Relaxed structures: Cmc21 MoP2(111) on R-3m TlSbTe2(0001)

2 cells of MoP2(111) on 4 of TlSbTe2(0001), with [11-2] along [1-100]; the film is strained by +1.3% and −0.3% in the plane and −0.2% along its normal. The learned potential PET-MAD placed the film on the substrate, for up to three pairs of terminations. DFT then relaxed up to 6 Å on each side of the interface, with the rest of the substrate held and the rest of the film rigid, and the same atoms of each slab alone.

The interface (20 Mo, 40 P, 12 Sb, 24 Te and 12 Tl atoms), relaxed in r2SCAN+rVV10:
108
Lattice="-6.6729 -3.8526 0 4.4486 -7.7051 0 0 0 50.4" pbc="T T F"
Tl 0.025 -7.701 7.045
Tl -2.199 -3.849 7.045
Te -2.237 -8.994 8.946
Te -4.461 -5.141 8.946
Te 0.017 -5.132 8.996
Te -2.207 -1.28 8.996
Sb -0.026 -10.287 10.555
Sb -2.25 -6.435 10.555
Sb 2.171 -6.457 10.884
Sb -0.054 -2.605 10.884
Te 0 -7.705 12.469
Te -2.224 -3.853 12.469
Te 2.224 -3.853 12.469
Te 0 0 12.469
Tl -2.224 -8.989 14.631
Tl -4.449 -5.137 14.631
Tl 0 -5.137 14.631
Tl -2.224 -1.284 14.631
Te -2.224 -6.421 16.793
Te 2.224 -6.421 16.793
Te -4.449 -2.568 16.793
Te 0 -2.568 16.793
Sb 0 -7.705 18.509
Sb -2.224 -3.853 18.509
Sb 2.224 -3.853 18.509
Sb 0 0 18.509
Te -2.224 -8.989 20.224
Te -4.449 -5.137 20.224
Te 0 -5.137 20.224
Te -2.224 -1.284 20.224
Tl -2.224 -6.421 22.386
Tl 2.224 -6.421 22.386
Tl -4.449 -2.568 22.386
Tl 0 -2.568 22.386
Te -2.234 -11.521 24.473
Te -2.168 -3.844 24.548
Te -0.003 -7.69 24.642
Te 2.21 -3.914 24.564
Sb -2.224 -8.971 26.101
Sb -4.377 -5.06 26.165
Sb -0.003 -5.133 26.426
Sb -2.137 -1.295 26.439
Te -2.392 -6.377 27.959
Te -4.349 -2.725 28.001
Te 2.233 -6.455 28.079
Te 0.085 -2.474 28.091
Tl -0.095 -7.737 29.473
Tl -2.057 -3.86 29.889
P 1.091 -4.836 31.771
P -4.55 -2.894 31.837
Mo -0.815 -8.289 32.15
P -4.112 -5.939 32.091
P -6.422 -3.923 32.102
Mo 0.282 -2.533 32.07
P 1.473 -7.846 32.222
P -0.803 -5.851 32.181
Mo 2.955 -6.04 32.806
Mo -2.606 -4.123 32.775
P -2.987 -7.604 32.974
P -1.854 -1.831 33.026
P 0.765 -3.046 34.327
P -0.352 -8.83 34.403
Mo -0.145 -0.714 34.541
Mo -1.257 -6.484 34.554
P 1.262 -6.143 34.587
P -4.302 -4.217 34.563
P -2.235 -9.83 34.79
P -1.111 -4.048 34.782
Mo -3.962 -8.137 35.352
Mo -2.843 -2.365 35.356
P 2.244 -7.709 35.725
P -3.324 -5.78 35.715
P -0.66 -7.073 36.905
P 0.452 -1.294 36.905
Mo -2.647 -10.543 37.13
Mo -1.535 -4.764 37.13
P -0.135 -10.175 37.156
P 0.977 -4.396 37.156
P -2.519 -8.085 37.368
P -1.407 -2.307 37.368
Mo 1.297 -8.31 37.937
Mo -4.264 -6.384 37.937
P 1.948 -5.952 38.303
P -3.612 -4.026 38.303
P -2.063 -11.079 39.503
P -0.951 -5.301 39.503
Mo -2.95 -8.776 39.704
P -0.463 -8.375 39.71
Mo -1.838 -2.997 39.704
P 0.649 -2.596 39.71
P 2.746 -8.221 39.974
P -2.814 -6.295 39.974
Mo 0.981 -6.54 40.5
Mo -4.58 -4.614 40.5
P 0.517 -9.944 40.82
P 1.629 -4.165 40.82
P -2.399 -9.31 42.168
Mo 2.32 -8.885 42.208
Mo -3.241 -6.959 42.208
P -1.287 -3.531 42.168
P -0.74 -6.574 42.541
P 0.373 -0.795 42.541
P 2.374 -6.502 42.607
P -3.187 -4.576 42.607
Mo -0.344 -10.451 42.876
Mo 0.768 -4.672 42.876
P 0.29 -8.303 43.416
P 1.402 -2.524 43.416

The strained slab of Cmc21 MoP2(111) alone (20 Mo and 40 P atoms), relaxed in r2SCAN+rVV10:
60
Lattice="-6.6729 -3.8526 0 4.4486 -7.7051 0 0 0 25.6" pbc="T T F"
P 1.083 -4.848 6.963
P -4.478 -2.922 6.963
Mo -0.819 -8.326 7.285
P 1.457 -7.864 7.269
P -4.104 -5.937 7.269
P -0.827 -5.859 7.28
P -6.388 -3.933 7.28
Mo 0.293 -2.548 7.285
Mo 2.956 -6.056 7.959
Mo -2.605 -4.13 7.959
P -2.98 -7.615 8.134
P -1.867 -1.836 8.134
P -0.331 -8.822 9.518
P 0.781 -3.043 9.518
Mo -1.248 -6.489 9.699
P 1.272 -6.14 9.731
P -4.289 -4.214 9.731
Mo -0.136 -0.71 9.699
P -2.21 -9.829 9.94
P -1.097 -4.05 9.94
Mo -3.941 -8.139 10.511
Mo -2.829 -2.36 10.511
P 2.256 -7.707 10.871
P -3.305 -5.781 10.871
P -0.648 -7.07 12.06
P 0.464 -1.291 12.06
Mo -2.636 -10.54 12.286
P -0.124 -10.172 12.312
Mo -1.524 -4.761 12.286
P 0.989 -4.393 12.312
P -2.508 -8.082 12.524
P -1.396 -2.304 12.524
Mo 1.308 -8.307 13.093
Mo -4.252 -6.381 13.093
P 1.96 -5.949 13.458
P -3.601 -4.022 13.458
P -2.051 -11.076 14.658
P -0.939 -5.298 14.658
Mo -2.939 -8.773 14.86
P -0.451 -8.372 14.866
Mo -1.826 -2.994 14.86
P 0.661 -2.593 14.866
P 2.758 -8.218 15.13
P -2.803 -6.292 15.13
Mo 0.993 -6.537 15.656
Mo -4.568 -4.611 15.656
P 0.528 -9.941 15.976
P 1.641 -4.162 15.976
P -2.388 -9.307 17.324
P -1.276 -3.528 17.324
Mo 2.331 -8.882 17.364
Mo -3.23 -6.956 17.364
P -0.728 -6.571 17.697
P 0.384 -0.792 17.697
P 2.385 -6.499 17.762
P -3.176 -4.573 17.762
Mo -0.333 -10.448 18.031
Mo 0.779 -4.669 18.031
P 0.301 -8.3 18.572
P 1.413 -2.521 18.572
